Relaxed structures from a DFT study of CCCC adsorbed on Ru(10-15)

They can include metastable forms and reference structures, such as a clean host or a free molecule. Learned potentials proposed many of the starting structures, and made any amorphous part.

A slab (C4Ru80), relaxed in rev-vdW-DF2 with the first 40 atoms held:
84
Lattice="12.5651 0 0 -1.1695 10.7792 0 0 0 22.5" pbc="T T F"
Ru 6.883 0.747 6
Ru 6.591 3.442 6
Ru 6.299 6.136 6
Ru 6.006 8.831 6
Ru 0.308 0.034 6.134
Ru 0.016 2.728 6.134
Ru -0.276 5.423 6.134
Ru -0.569 8.118 6.134
Ru 4.544 1.856 6.804
Ru 4.252 4.551 6.804
Ru 3.96 7.246 6.804
Ru 3.667 9.941 6.804
Ru 10.535 1.143 6.937
Ru 10.242 3.838 6.937
Ru 9.95 6.533 6.937
Ru 9.657 9.227 6.937
Ru 2.498 0.271 7.607
Ru 2.205 2.966 7.607
Ru 1.913 5.661 7.607
Ru 1.621 8.355 7.607
Ru 8.196 2.252 7.741
Ru 7.903 4.947 7.741
Ru 7.611 7.642 7.741
Ru 7.318 10.337 7.741
Ru 0.159 1.381 8.411
Ru -0.134 4.075 8.411
Ru -0.426 6.77 8.411
Ru -0.718 9.465 8.411
Ru 6.149 0.667 8.544
Ru 5.857 3.362 8.544
Ru 5.564 6.057 8.544
Ru 5.272 8.752 8.544
Ru 10.385 2.49 9.214
Ru 10.092 5.185 9.214
Ru 9.8 7.88 9.214
Ru 9.508 10.574 9.214
Ru 3.81 1.777 9.348
Ru 3.518 4.471 9.348
Ru 3.225 7.166 9.348
Ru 2.933 9.861 9.348
Ru 8.32 0.9 10.009
Ru 8.027 3.602 10.012
Ru 7.753 6.294 10.009
Ru 7.46 8.99 10.009
Ru 1.769 0.185 10.12
Ru 1.482 2.887 10.127
Ru 1.182 5.587 10.118
Ru 0.885 8.276 10.114
Ru 6.014 2.015 10.828
Ru 5.692 4.724 10.783
Ru 5.411 7.404 10.801
Ru 5.112 10.084 10.784
Ru 11.996 1.304 10.929
Ru 11.704 3.993 10.928
Ru 11.39 6.679 10.959
Ru 11.096 9.394 10.958
Ru 3.922 0.423 11.646
Ru 3.638 3.129 11.645
Ru 3.054 8.515 11.643
Ru 9.646 2.411 11.748
Ru 3.339 5.805 11.65
Ru 9.038 7.797 11.729
Ru 9.348 5.131 11.756
Ru 8.769 10.469 11.756
Ru 1.609 1.518 12.333
Ru 1.312 4.25 12.333
Ru 1.013 6.951 12.334
Ru 0.724 9.594 12.336
Ru 6.956 6.236 12.474
Ru 6.666 8.876 12.477
Ru 7.52 0.815 12.588
Ru 7.232 3.514 12.585
Ru 11.882 2.653 13.115
Ru 11.573 5.308 13.118
Ru 11.335 8.046 13.093
Ru 10.981 10.772 13.119
Ru 5.256 1.935 13.249
Ru 5.027 4.632 13.237
Ru 4.721 7.327 13.232
Ru 4.439 10.029 13.233
C 10.396 1.04 13.417
C 10.088 3.907 13.418
C 9.109 1.613 13.685
C 8.952 3.074 13.687

A slab (C4Ru80), relaxed in rev-vdW-DF2 with the first 40 atoms held:
84
Lattice="12.5651 0 0 -1.1695 10.7792 0 0 0 22.5" pbc="T T F"
Ru 6.883 0.747 6
Ru 6.591 3.442 6
Ru 6.299 6.136 6
Ru 6.006 8.831 6
Ru 0.308 0.034 6.134
Ru 0.016 2.728 6.134
Ru -0.276 5.423 6.134
Ru -0.569 8.118 6.134
Ru 4.544 1.856 6.804
Ru 4.252 4.551 6.804
Ru 3.96 7.246 6.804
Ru 3.667 9.941 6.804
Ru 10.535 1.143 6.937
Ru 10.242 3.838 6.937
Ru 9.95 6.533 6.937
Ru 9.657 9.227 6.937
Ru 2.498 0.271 7.607
Ru 2.205 2.966 7.607
Ru 1.913 5.661 7.607
Ru 1.621 8.355 7.607
Ru 8.196 2.252 7.741
Ru 7.903 4.947 7.741
Ru 7.611 7.642 7.741
Ru 7.318 10.337 7.741
Ru 0.159 1.381 8.411
Ru -0.134 4.075 8.411
Ru -0.426 6.77 8.411
Ru -0.718 9.465 8.411
Ru 6.149 0.667 8.544
Ru 5.857 3.362 8.544
Ru 5.564 6.057 8.544
Ru 5.272 8.752 8.544
Ru 10.385 2.49 9.214
Ru 10.092 5.185 9.214
Ru 9.8 7.88 9.214
Ru 9.508 10.574 9.214
Ru 3.81 1.777 9.348
Ru 3.518 4.471 9.348
Ru 3.225 7.166 9.348
Ru 2.933 9.861 9.348
Ru 8.342 0.907 10.008
Ru 8.039 3.583 10
Ru 7.757 6.311 10.009
Ru 7.466 8.992 10.009
Ru 1.773 0.186 10.108
Ru 1.48 2.887 10.13
Ru 1.187 5.577 10.132
Ru 0.886 8.273 10.117
Ru 5.985 1.997 10.787
Ru 5.693 4.718 10.79
Ru 5.405 7.412 10.802
Ru 5.129 10.099 10.8
Ru 11.989 1.306 10.944
Ru 11.688 4.006 10.939
Ru 11.392 6.687 10.949
Ru 11.094 9.395 10.936
Ru 3.937 0.42 11.649
Ru 3.626 3.144 11.658
Ru 9.306 5.111 11.711
Ru 3.34 5.815 11.659
Ru 9.051 7.827 11.729
Ru 3.049 8.515 11.653
Ru 8.753 10.493 11.735
Ru 9.643 2.398 11.795
Ru 1.657 1.5 12.325
Ru 0.998 6.926 12.34
Ru 0.684 9.623 12.33
Ru 1.282 4.227 12.353
Ru 7.53 0.834 12.471
Ru 7.252 3.49 12.478
Ru 7.021 6.28 12.514
Ru 6.674 8.897 12.472
Ru 11.942 2.621 13.119
Ru 11.512 5.391 13.137
Ru 11.311 8.062 13.09
Ru 11.029 10.751 13.089
Ru 5.279 1.909 13.234
Ru 4.684 7.38 13.239
Ru 4.45 10.033 13.232
Ru 5.03 4.652 13.293
C 10.244 3.554 13.458
C 9.611 4.724 13.887
C 8.222 4.925 13.964
C 6.888 4.899 14.126
